Relaxed point defects in MgZrO3 (R-3)

Each is one defect in a periodic cell, named by the atoms that it adds and removes. Nearby atoms may have rearranged, and its site needn't be the most stable one. Unless it was free, the lattice is the bulk crystal's, which may come from another functional.

One interstitial Na atom (Mg16NaO48Zr16, charge +1), loosely relaxed in r2SCAN:
81
Lattice="-5.3351 -9.2406 0 -10.6701 0 0 -5.3351 -3.0802 -9.4145" pbc="T T T"
Mg -16.005 -9.243 -9.104
Mg -10.676 -9.227 -9.118
Mg -13.322 -4.624 -9.118
Mg -8.014 -4.636 -9.118
O -9.589 -10.784 -8.277
O -15.212 -4.786 -8.278
O -7.205 -2.915 -8.28
O -14.94 -10.806 -8.226
O -17.891 -9.38 -8.224
O -12.561 -9.379 -8.241
O -15.182 -7.539 -8.226
O -6.937 -6.19 -8.241
O -12.51 -2.916 -8.242
O -9.891 -7.552 -8.144
O -12.262 -6.141 -8.143
O -9.855 -4.793 -8.142
Zr -5.334 -3.083 -7.552
Zr -13.334 -7.702 -7.402
Zr -8.003 -7.697 -7.402
Zr -10.672 -3.082 -7.402
Zr -18.674 -10.783 -6.722
Zr -13.337 -10.788 -6.723
Zr -16.002 -6.16 -6.723
Zr -10.668 -6.163 -6.572
O -11.448 -10.932 -5.982
O -6.148 -4.451 -5.982
O -14.412 -3.103 -5.982
O -16.827 -10.946 -5.898
O -14.117 -9.104 -5.9
O -8.777 -9.106 -5.884
O -17.068 -7.678 -5.899
O -14.164 -6.329 -5.882
O -9.066 -3.055 -5.884
O -11.749 -7.701 -5.847
O -8.797 -6.329 -5.845
O -11.461 -4.458 -5.847
Mg -10.662 -9.257 -5.007
Mg -16.003 -9.243 -5.021
Mg -13.352 -4.62 -5.006
Mg -7.989 -4.609 -5.006
Mg -5.335 -3.078 -4.71
Mg -13.331 -7.714 -4.406
Mg -7.994 -7.692 -4.406
Mg -10.681 -3.082 -4.406
O -12.263 -9.277 -3.507
O -6.924 -9.235 -3.519
O -15.201 -7.868 -3.518
O -9.883 -7.861 -3.507
O -12.529 -5.994 -3.51
O -7.174 -5.986 -3.507
O -9.591 -4.635 -3.509
O -4.292 -4.612 -3.541
O -12.566 -3.224 -3.506
O -7.176 -3.217 -3.541
O -9.878 -1.384 -3.521
O -4.527 -1.419 -3.542
Zr -10.669 -6.162 -2.712
Zr -5.31 -6.195 -2.727
Zr -8.041 -1.546 -2.726
Zr -2.649 -1.507 -2.727
Na -5.331 -3.083 -2.355
Zr -16.003 -9.245 -1.998
Zr -10.692 -9.213 -1.983
Zr -8.018 -4.659 -1.984
Zr -13.295 -4.622 -1.984
O -14.141 -9.412 -1.2
O -8.828 -9.419 -1.203
O -11.47 -7.539 -1.191
O -6.118 -7.546 -1.202
O -9.077 -6.171 -1.192
O -14.41 -6.131 -1.204
O -11.457 -4.782 -1.189
O -6.138 -4.746 -1.168
O -8.77 -2.941 -1.205
O -3.487 -2.948 -1.169
O -6.374 -1.556 -1.17
O -11.746 -1.531 -1.201
Mg -13.341 -7.692 -0.303
Mg -8.007 -7.714 -0.304
Mg -10.655 -3.083 -0.304
Mg -5.337 -3.083 -0.001

One interstitial Na atom (Mg16NaO48Zr16, charge -1, atomic moments summing to 1.6 μB), loosely relaxed in r2SCAN:
81
Lattice="-5.3351 -9.2406 0 -10.6701 0 0 -5.3351 -3.0802 -9.4145" pbc="T T T"
Mg -10.68 -9.272 -9.193
Mg -7.976 -4.595 -9.171
Mg -13.346 -4.623 -9.149
Mg -16.067 -9.248 -8.858
O -9.817 -7.575 -8.558
O -12.318 -6.237 -8.392
O -9.878 -4.701 -8.378
O -9.627 -10.785 -8.222
O -12.525 -9.403 -8.206
O -15.2 -7.533 -8.167
O -6.926 -6.109 -8.196
O -15.207 -4.77 -8.218
O -12.588 -2.95 -8.162
O -7.187 -2.918 -8.215
O -14.929 -10.791 -8.14
O -17.93 -9.417 -8.136
Zr -13.307 -7.705 -7.412
Zr -8.044 -7.615 -7.394
Zr -10.73 -3.104 -7.39
Zr -5.322 -3.085 -7.412
Zr -10.556 -6.23 -7.147
Zr -13.348 -10.799 -6.674
Zr -18.683 -10.725 -6.674
Zr -15.997 -6.169 -6.676
O -11.669 -7.637 -6.001
O -11.434 -4.505 -5.979
O -16.825 -10.945 -5.87
O -11.477 -10.942 -5.887
O -14.096 -9.091 -5.874
O -8.829 -9.042 -5.895
O -17.037 -7.692 -5.877
O -14.118 -6.316 -5.877
O -8.804 -6.262 -5.887
O -6.108 -4.464 -5.879
O -14.416 -3.056 -5.893
O -9.072 -3.084 -5.865
Mg -15.991 -9.245 -4.987
Mg -10.674 -9.221 -5.013
Mg -13.312 -4.589 -5.048
Mg -7.981 -4.621 -5.006
Na -10.663 -6.093 -4.706
Mg -13.347 -7.676 -4.391
Mg -7.997 -7.693 -4.422
Mg -10.633 -3.092 -4.373
Mg -5.325 -3.079 -4.428
O -9.862 -7.824 -3.554
O -6.923 -9.26 -3.538
O -12.252 -9.2 -3.534
O -15.217 -7.863 -3.531
O -7.209 -6.002 -3.538
O -4.249 -4.652 -3.543
O -12.523 -3.262 -3.536
O -7.219 -3.215 -3.532
O -9.843 -1.37 -3.516
O -4.503 -1.402 -3.548
O -12.46 -6.046 -3.414
O -9.632 -4.664 -3.413
Zr -5.351 -6.16 -2.754
Zr -2.663 -1.563 -2.753
Zr -7.958 -1.503 -2.712
Zr -10.674 -6.305 -2.265
Zr -16.005 -9.248 -2.004
Zr -10.604 -9.174 -2.027
Zr -13.327 -4.655 -1.996
Zr -8.058 -4.593 -2.03
O -6.157 -4.802 -1.296
O -3.447 -2.914 -1.265
O -14.158 -9.395 -1.184
O -8.751 -9.376 -1.222
O -6.133 -7.559 -1.205
O -14.411 -6.203 -1.25
O -8.822 -2.911 -1.206
O -11.729 -1.538 -1.202
O -6.433 -1.523 -1.241
O -9.021 -6.121 -1.036
O -11.561 -4.782 -1.008
O -11.493 -7.624 -0.882
Mg -5.351 -3.098 -0.557
Mg -10.677 -3.072 -0.26
Mg -13.383 -7.716 -0.226
Mg -7.978 -7.707 -0.246

One interstitial Na atom (Mg16NaO48Zr16, charge -3), loosely relaxed in r2SCAN:
81
Lattice="-5.3351 -9.2406 0 -10.6701 0 0 -5.3351 -3.0802 -9.4145" pbc="T T T"
Mg -16.002 -9.203 -9.153
Mg -13.29 -4.58 -9.201
Mg -8.046 -4.596 -9.162
Mg -10.709 -9.266 -8.845
O -15.18 -4.665 -8.628
O -15.128 -7.501 -8.437
O -7.015 -6.174 -8.357
O -9.511 -10.765 -8.164
O -14.968 -10.743 -8.208
O -17.823 -9.376 -8.204
O -12.268 -6.133 -8.202
O -9.893 -4.753 -8.212
O -12.503 -2.924 -8.226
O -12.586 -9.369 -8.108
O -9.855 -7.533 -8.128
O -7.33 -2.956 -8.122
Zr -13.414 -7.641 -7.411
Zr -5.424 -3.166 -7.395
Zr -10.662 -3.044 -7.397
Zr -7.928 -7.716 -7.347
Zr -16.026 -5.907 -7.157
Zr -18.736 -10.799 -6.692
Zr -10.668 -6.153 -6.683
Zr -13.321 -10.74 -6.636
O -14.214 -6.213 -6.029
O -16.828 -10.924 -5.897
O -14.168 -9.031 -5.9
O -17.096 -7.618 -5.925
O -11.758 -7.65 -5.863
O -11.467 -4.452 -5.882
O -14.436 -3.108 -5.883
O -9.105 -3.039 -5.858
O -11.499 -10.869 -5.832
O -8.792 -9.087 -5.843
O -8.821 -6.281 -5.844
O -6.197 -4.445 -5.798
Mg -16.021 -9.189 -5.008
Mg -10.665 -9.217 -4.969
Mg -13.345 -4.621 -5.017
Mg -8.027 -4.573 -4.991
Na -5.34 -6.139 -4.699
Mg -13.322 -7.711 -4.408
Mg -8.004 -7.664 -4.381
Mg -10.684 -3.068 -4.428
Mg -5.326 -3.095 -4.387
O -15.153 -7.838 -3.601
O -12.529 -6.003 -3.553
O -12.555 -3.197 -3.553
O -9.849 -1.415 -3.567
O -12.245 -9.246 -3.54
O -6.912 -9.177 -3.515
O -9.881 -7.833 -3.515
O -4.251 -4.665 -3.474
O -9.589 -4.635 -3.534
O -7.18 -3.255 -3.498
O -4.52 -1.361 -3.501
O -7.135 -6.071 -3.368
Zr -8.029 -1.547 -2.762
Zr -10.681 -6.131 -2.714
Zr -2.612 -1.486 -2.706
Zr -5.324 -6.377 -2.237
Zr -10.686 -9.241 -2.001
Zr -15.923 -9.12 -2.003
Zr -13.42 -4.567 -2.049
Zr -7.933 -4.642 -1.985
O -14.017 -9.328 -1.276
O -11.493 -4.752 -1.27
O -8.764 -2.915 -1.289
O -8.846 -9.36 -1.172
O -11.455 -7.531 -1.185
O -9.08 -6.151 -1.195
O -3.525 -2.907 -1.194
O -11.838 -1.518 -1.233
O -6.38 -1.541 -1.191
O -14.331 -6.111 -1.042
O -6.22 -4.782 -0.96
O -6.167 -7.62 -0.771
Mg -10.642 -3.017 -0.555
Mg -13.301 -7.687 -0.235
Mg -8.057 -7.704 -0.197
Mg -5.346 -3.08 -0.245

One interstitial Na atom (Mg16NaO48Zr16, charge -2, atomic moments summing to 2.3 μB), loosely relaxed in r2SCAN:
81
Lattice="-5.3351 -9.2406 0 -10.6701 0 0 -5.3351 -3.0802 -9.4145" pbc="T T T"
Mg -10.668 -9.237 -9.162
Mg -13.357 -4.61 -9.174
Mg -7.952 -4.604 -9.194
Mg -16.014 -9.236 -8.878
O -9.842 -4.69 -8.534
O -9.792 -7.533 -8.409
O -12.324 -6.194 -8.375
O -14.888 -10.787 -8.155
O -9.615 -10.77 -8.207
O -12.506 -9.409 -8.206
O -6.921 -6.121 -8.171
O -15.205 -4.766 -8.21
O -7.175 -2.929 -8.222
O -17.902 -9.4 -8.12
O -15.182 -7.533 -8.119
O -12.619 -2.96 -8.146
Zr -13.277 -7.729 -7.39
Zr -8.025 -7.662 -7.429
Zr -10.737 -3.134 -7.401
Zr -5.324 -3.07 -7.41
Zr -10.669 -6.008 -7.152
Zr -13.375 -10.817 -6.692
Zr -15.992 -6.163 -6.669
Zr -18.667 -10.758 -6.643
O -11.704 -7.638 -6.006
O -8.871 -6.256 -6.029
O -16.82 -10.912 -5.867
O -11.484 -10.942 -5.903
O -14.111 -9.099 -5.878
O -8.81 -9.053 -5.906
O -17.086 -7.673 -5.876
O -14.13 -6.314 -5.887
O -11.476 -4.486 -5.866
O -6.123 -4.457 -5.891
O -14.42 -3.066 -5.878
O -9.084 -3.121 -5.889
Mg -16 -9.243 -4.983
Mg -10.674 -9.212 -5.028
Mg -13.338 -4.625 -4.992
Mg -7.996 -4.642 -5.016
Na -10.647 -6.186 -4.699
Mg -13.357 -7.698 -4.416
Mg -7.989 -7.74 -4.389
Mg -10.648 -3.105 -4.383
Mg -5.342 -3.081 -4.427
O -12.262 -9.212 -3.552
O -9.829 -7.854 -3.569
O -7.201 -6.012 -3.554
O -7.232 -3.224 -3.551
O -4.509 -1.408 -3.563
O -6.914 -9.29 -3.538
O -15.232 -7.845 -3.54
O -12.53 -6.076 -3.537
O -4.285 -4.633 -3.546
O -12.505 -3.272 -3.523
O -9.834 -1.374 -3.525
O -9.641 -4.676 -3.435
Zr -5.337 -6.133 -2.725
Zr -2.689 -1.597 -2.731
Zr -7.946 -1.519 -2.718
Zr -10.793 -6.272 -2.249
Zr -16.014 -9.247 -2.017
Zr -10.596 -9.132 -2.044
Zr -13.23 -4.719 -2.024
Zr -8.091 -4.632 -2.03
O -8.722 -9.359 -1.254
O -6.161 -4.779 -1.26
O -3.394 -2.923 -1.263
O -6.433 -1.513 -1.259
O -14.163 -9.392 -1.186
O -6.117 -7.557 -1.193
O -14.412 -6.187 -1.209
O -8.813 -2.922 -1.202
O -11.702 -1.534 -1.185
O -9.005 -6.131 -1.035
O -11.497 -4.738 -0.884
O -11.501 -7.63 -0.841
Mg -5.282 -3.056 -0.584
Mg -7.976 -7.707 -0.26
Mg -13.389 -7.721 -0.214
Mg -10.656 -3.057 -0.239

One interstitial Na atom (Mg16NaO48Zr16, atomic moments summing to 0.8 μB), loosely relaxed in r2SCAN:
81
Lattice="-5.3351 -9.2406 0 -10.6701 0 0 -5.3351 -3.0802 -9.4145" pbc="T T T"
Mg -10.667 -9.249 -9.162
Mg -13.355 -4.614 -9.164
Mg -7.986 -4.602 -9.166
Mg -16.042 -9.243 -8.888
O -9.788 -7.535 -8.392
O -12.32 -6.239 -8.387
O -9.921 -4.688 -8.392
O -9.613 -10.774 -8.202
O -12.51 -9.409 -8.188
O -15.214 -7.534 -8.161
O -6.927 -6.13 -8.196
O -15.209 -4.772 -8.214
O -12.59 -2.951 -8.152
O -7.196 -2.922 -8.211
O -14.906 -10.767 -8.146
O -17.901 -9.408 -8.125
Zr -13.342 -7.743 -7.408
Zr -7.975 -7.672 -7.411
Zr -5.331 -3.079 -7.425
Zr -10.712 -3.041 -7.423
Zr -10.68 -6.152 -7.131
Zr -18.696 -10.769 -6.652
Zr -13.331 -10.814 -6.66
Zr -15.984 -6.142 -6.676
O -11.689 -7.618 -6.006
O -8.886 -6.286 -6.026
O -11.439 -4.538 -6.006
O -16.821 -10.952 -5.879
O -11.464 -10.941 -5.891
O -14.102 -9.094 -5.881
O -8.803 -9.058 -5.897
O -17.072 -7.672 -5.891
O -14.119 -6.319 -5.88
O -6.128 -4.458 -5.894
O -14.424 -3.081 -5.888
O -9.09 -3.097 -5.884
Mg -15.993 -9.244 -4.983
Mg -10.667 -9.219 -5.02
Mg -13.325 -4.6 -5.032
Mg -8.002 -4.642 -5.026
Na -10.653 -6.131 -4.696
Mg -13.348 -7.674 -4.381
Mg -7.985 -7.728 -4.401
Mg -10.627 -3.088 -4.365
Mg -5.334 -3.083 -4.426
O -9.845 -7.828 -3.565
O -7.201 -6.007 -3.561
O -6.915 -9.268 -3.541
O -12.248 -9.203 -3.547
O -15.222 -7.852 -3.528
O -4.25 -4.656 -3.541
O -12.523 -3.26 -3.546
O -7.224 -3.212 -3.539
O -9.841 -1.368 -3.525
O -4.501 -1.408 -3.539
O -12.452 -6.05 -3.413
O -9.621 -4.681 -3.437
Zr -5.352 -6.156 -2.733
Zr -2.66 -1.559 -2.74
Zr -7.962 -1.492 -2.721
Zr -10.66 -6.324 -2.265
Zr -16.004 -9.253 -2.001
Zr -10.606 -9.156 -2.033
Zr -13.318 -4.66 -2.011
Zr -8.044 -4.587 -2.038
O -6.147 -4.786 -1.261
O -14.16 -9.389 -1.181
O -8.753 -9.377 -1.221
O -6.119 -7.555 -1.194
O -14.41 -6.173 -1.207
O -8.822 -2.912 -1.213
O -3.438 -2.928 -1.249
O -11.729 -1.54 -1.194
O -6.437 -1.511 -1.245
O -9.006 -6.109 -1.036
O -11.555 -4.789 -1.013
O -11.48 -7.627 -0.863
Mg -5.34 -3.06 -0.585
Mg -7.967 -7.705 -0.251
Mg -10.675 -3.073 -0.269
Mg -13.38 -7.72 -0.225
